Relaxed point defects in P8Cu3Zr6 (P-6m2)

Each is one defect in a periodic cell, named by the atoms that it adds and removes. Nearby atoms may have rearranged, and its site needn't be the most stable one. Unless it was free, the lattice is the bulk crystal's, which may come from another functional.

One interstitial He atom (Cu9HeP24Zr18), relaxed in r2SCAN with the lattice free:
52
Lattice="-5.6101 -3.239 0 5.6101 -3.239 0 0 -0.0001 24.7191" pbc="T T T"
Cu -1.683 -5.468 0.626
Cu 1.686 -5.468 0.626
Cu 0.001 -1.907 0.626
Cu -3.736 -4.282 2.295
Cu 0.001 -4.278 2.295
Cu 3.739 -4.282 2.295
P -1.86 -5.365 3.047
P 1.863 -5.365 3.047
P 0.001 -2.112 3.047
Zr 0.001 -6.44 4.633
Zr -1.869 -3.201 4.583
Zr 1.871 -3.201 4.583
P -3.733 -4.284 6.146
P 0.001 -4.274 6.146
P 3.736 -4.284 6.146
Zr -1.869 -5.36 7.733
Zr 1.872 -5.36 7.733
Zr 0.001 -2.122 7.733
P 0.001 -6.44 9.208
P -1.869 -3.201 9.207
P 1.871 -3.201 9.207
Zr -3.738 -4.281 10.653
Zr 0.001 -4.279 10.653
Zr 3.74 -4.281 10.653
P -1.869 -5.36 12.32
P 1.871 -5.36 12.32
P 0.001 -2.121 12.32
Zr -3.74 -4.28 13.99
Zr 0.001 -4.282 13.99
Zr 3.742 -4.28 13.99
P 0.001 -6.44 15.434
P -1.869 -3.201 15.435
P 1.871 -3.201 15.435
Zr -1.867 -5.361 16.902
Zr 1.87 -5.361 16.902
Zr 0.001 -2.12 16.902
P -3.736 -4.282 18.499
P 0.001 -4.278 18.499
P 3.739 -4.282 18.499
Zr 0.001 -6.44 20.075
Zr -1.869 -3.201 20.086
Zr 1.871 -3.201 20.086
P -1.855 -5.368 21.597
P 1.857 -5.368 21.597
P 0.001 -2.105 21.597
Cu -3.7 -4.303 22.3
Cu 3.703 -4.303 22.3
Cu 0.001 -4.236 22.3
He 0.001 -6.44 23.471
P -3.522 -4.406 24.624
P 3.525 -4.406 24.624
P 0.001 -4.031 24.624
